Relaxed structures: Fm-3m Ag(110) on I-42d CuInTe2(110)

9 cells of Ag(110) on 2 of CuInTe2(110), with [1-1-4] along [1-10]; the film is strained by +1.4% and +1.3% in the plane and −0.8% along its normal. The learned potential PET-MAD placed the film on the substrate, for up to three pairs of terminations. DFT then relaxed up to 6 Å on each side of the interface, with the rest of the substrate held and the rest of the film rigid, and the same atoms of each slab alone.

The interface (Ag72Cu22In22Te44), relaxed in r2SCAN+rVV10:
160
Lattice="5.0725 7.1672 0 -10.1268 7.1672 0 0 0 48" pbc="T T F"
Te -5.306 6.181 7.056
Te 2.293 6.181 7.056
Te -0.016 2.795 7.166
Te -2.543 9.963 7.166
Cu -5.442 3.858 7.976
Cu 2.158 3.858 7.976
In -3.055 7.349 7.989
In 4.545 7.349 7.989
Cu -6.12 7.069 9.319
Cu 1.48 7.069 9.319
Te -6.368 9.681 9.384
Te 1.232 9.681 9.384
In -1.269 3.646 9.514
In -3.797 10.814 9.514
Te -8.665 6.422 9.684
Te -1.065 6.421 9.684
Te -4.971 6.36 11.535
Te 2.629 6.36 11.535
Cu -10.125 7.165 11.671
Cu -2.525 7.165 11.671
In -7.586 10.718 11.689
In 0.013 10.718 11.689
Te -0.085 2.565 11.838
Te -2.612 9.732 11.838
Te -1.348 6.149 13.733
Te -3.875 13.316 13.733
Cu -1.264 3.584 13.883
In -6.327 7.167 13.883
In 1.273 7.167 13.883
Cu -3.791 10.751 13.883
Te -3.711 2.81 14.033
Te -6.238 9.977 14.033
Te 0.089 2.81 15.928
Te -2.438 9.977 15.928
In 0 0 16.078
Cu -5.063 3.584 16.078
Cu 2.536 3.584 16.078
In -2.527 7.167 16.078
Te -5.148 6.149 16.228
Te 2.452 6.149 16.228
Te -6.412 9.732 18.123
Te 1.188 9.732 18.123
In -1.264 3.584 18.273
Cu -6.327 7.167 18.273
Cu 1.273 7.167 18.273
In -3.791 10.751 18.273
Te -8.774 6.394 18.424
Te -1.174 6.394 18.424
Te -4.974 6.394 20.318
Te 2.625 6.394 20.318
Cu 0 0 20.469
In -5.063 3.584 20.469
In 2.536 3.584 20.469
Cu -2.527 7.167 20.469
Te -0.085 2.565 20.619
Te -2.612 9.732 20.619
Te -1.348 6.149 22.513
Te -3.875 13.316 22.513
Cu -1.264 3.584 22.664
In -6.327 7.167 22.664
In 1.273 7.167 22.664
Cu -3.791 10.751 22.664
Te -3.711 2.81 22.814
Te -6.238 9.977 22.814
Te 0.185 2.749 24.598
Te -2.513 10.024 24.722
Cu -0.09 10.769 24.745
In -2.544 7.233 24.826
Cu -7.526 10.755 24.915
In -4.986 14.279 24.944
Te -5.132 6.145 25.015
Te 2.466 6.158 24.993
In -1.523 3.564 26.623
Te 0.955 9.904 26.945
Cu 1.247 7.363 26.958
Te -6.405 9.68 26.96
Te -1.155 6.328 27.122
Cu -6.219 7.135 27.117
In -3.813 10.725 27.153
Te -8.662 6.387 27.321
Te 2.915 6.25 28.68
Cu -2.842 7.03 28.834
Te -0.159 2.79 28.949
Cu 0.065 0.232 29.317
Te -5.204 6.173 29.324
Te -2.299 9.595 29.252
In -7.349 10.609 29.543
In 0.964 8.524 29.616
Ag -2.047 2.962 31.04
Ag -4.831 3.796 31.026
Ag -0.964 6.837 31.029
Ag -6.49 8.331 31.032
Ag -2.613 11.715 31.071
Ag -5.391 12.54 31.053
Ag 1.802 6.097 31.203
Ag -3.706 7.779 31.164
Ag 0.922 1.927 31.296
Ag -4.588 10.127 32.45
Ag -7.336 10.851 32.442
Ag -0.077 4.463 32.485
Ag -2.86 5.312 32.465
Ag -5.686 6.081 32.508
Ag -8.508 6.784 32.499
Ag 3.873 7.684 32.469
Ag 1.051 8.551 32.468
Ag -1.748 9.316 32.499
Ag -2.042 2.906 33.903
Ag -4.854 3.717 33.906
Ag 1.897 6.084 33.939
Ag -0.912 6.898 33.886
Ag -3.734 7.714 33.937
Ag -6.538 8.474 33.898
Ag -2.58 11.663 33.937
Ag -5.43 12.452 33.92
Ag 0.775 2.098 33.999
Ag -2.891 5.302 35.337
Ag 3.869 7.677 35.347
Ag 1.052 8.482 35.336
Ag -4.573 10.079 35.342
Ag -7.38 10.87 35.343
Ag -0.085 4.508 35.357
Ag -5.695 6.099 35.355
Ag -8.512 6.876 35.364
Ag -1.756 9.273 35.352
Ag 0.767 2.11 36.785
Ag -2.047 2.907 36.785
Ag -4.861 3.703 36.785
Ag 1.897 6.092 36.785
Ag -0.917 6.889 36.785
Ag -3.732 7.685 36.785
Ag -6.546 8.481 36.785
Ag -2.602 11.667 36.785
Ag -5.416 12.463 36.785
Ag -0.075 4.498 38.188
Ag -2.89 5.295 38.188
Ag -5.704 6.091 38.188
Ag -8.518 6.888 38.188
Ag 3.868 7.684 38.188
Ag 1.054 8.48 38.188
Ag -1.76 9.277 38.188
Ag -4.574 10.073 38.188
Ag -7.388 10.869 38.188
Ag 0.765 2.108 39.685
Ag -2.049 2.904 39.685
Ag -4.864 3.7 39.685
Ag 1.894 6.089 39.685
Ag -0.92 6.886 39.685
Ag -3.734 7.682 39.685
Ag -6.548 8.478 39.685
Ag -2.605 11.664 39.685
Ag -5.419 12.46 39.685
Ag -0.077 4.495 40.972
Ag -2.891 5.291 40.972
Ag -5.705 6.087 40.972
Ag -8.519 6.884 40.972
Ag 3.866 7.68 40.972
Ag 1.052 8.476 40.972
Ag -1.762 9.273 40.972
Ag -4.576 10.069 40.972
Ag -7.39 10.865 40.972

The strained slab of Fm-3m Ag(110) alone (Ag72), relaxed in r2SCAN+rVV10:
72
Lattice="5.0725 7.1672 0 -10.1268 7.1672 0 0 0 23.04" pbc="T T F"
Ag 0.778 2.099 6.615
Ag -2.042 2.909 6.614
Ag -4.854 3.71 6.613
Ag 1.897 6.098 6.615
Ag -0.914 6.885 6.616
Ag -3.728 7.68 6.617
Ag -6.543 8.467 6.616
Ag -2.594 11.676 6.615
Ag -5.411 12.48 6.614
Ag -0.063 4.49 7.898
Ag -2.879 5.296 7.906
Ag -5.691 6.089 7.913
Ag -8.511 6.886 7.92
Ag 3.866 7.691 7.904
Ag 1.055 8.486 7.899
Ag -1.755 9.281 7.895
Ag -4.571 10.079 7.891
Ag -7.375 10.871 7.89
Ag 0.771 2.116 9.407
Ag -2.041 2.907 9.407
Ag -4.854 3.702 9.407
Ag 1.902 6.092 9.404
Ag -0.91 6.89 9.404
Ag -3.726 7.691 9.405
Ag -6.542 8.489 9.407
Ag -2.598 11.661 9.406
Ag -5.414 12.461 9.405
Ag -0.073 4.503 10.799
Ag -2.886 5.299 10.8
Ag -5.7 6.095 10.801
Ag -8.513 6.889 10.803
Ag 3.873 7.685 10.801
Ag 1.059 8.482 10.8
Ag -1.754 9.277 10.8
Ag -4.57 10.076 10.799
Ag -7.385 10.873 10.799
Ag 0.77 2.113 12.24
Ag -2.044 2.909 12.24
Ag -4.858 3.705 12.24
Ag 1.9 6.095 12.24
Ag -0.914 6.891 12.24
Ag -3.728 7.687 12.24
Ag -6.542 8.484 12.24
Ag -2.599 11.669 12.24
Ag -5.413 12.465 12.24
Ag -0.072 4.501 13.643
Ag -2.886 5.297 13.643
Ag -5.701 6.094 13.643
Ag -8.514 6.89 13.643
Ag 3.871 7.686 13.643
Ag 1.057 8.483 13.643
Ag -1.757 9.279 13.643
Ag -4.571 10.075 13.643
Ag -7.385 10.872 13.643
Ag 0.768 2.11 15.14
Ag -2.046 2.906 15.14
Ag -4.86 3.703 15.14
Ag 1.897 6.092 15.14
Ag -0.917 6.888 15.14
Ag -3.731 7.684 15.14
Ag -6.545 8.481 15.14
Ag -2.602 11.666 15.14
Ag -5.416 12.462 15.14
Ag -0.074 4.497 16.427
Ag -2.888 5.293 16.427
Ag -5.702 6.09 16.427
Ag -8.516 6.886 16.427
Ag 3.869 7.682 16.427
Ag 1.055 8.479 16.427
Ag -1.759 9.275 16.427
Ag -4.573 10.071 16.427
Ag -7.387 10.868 16.427
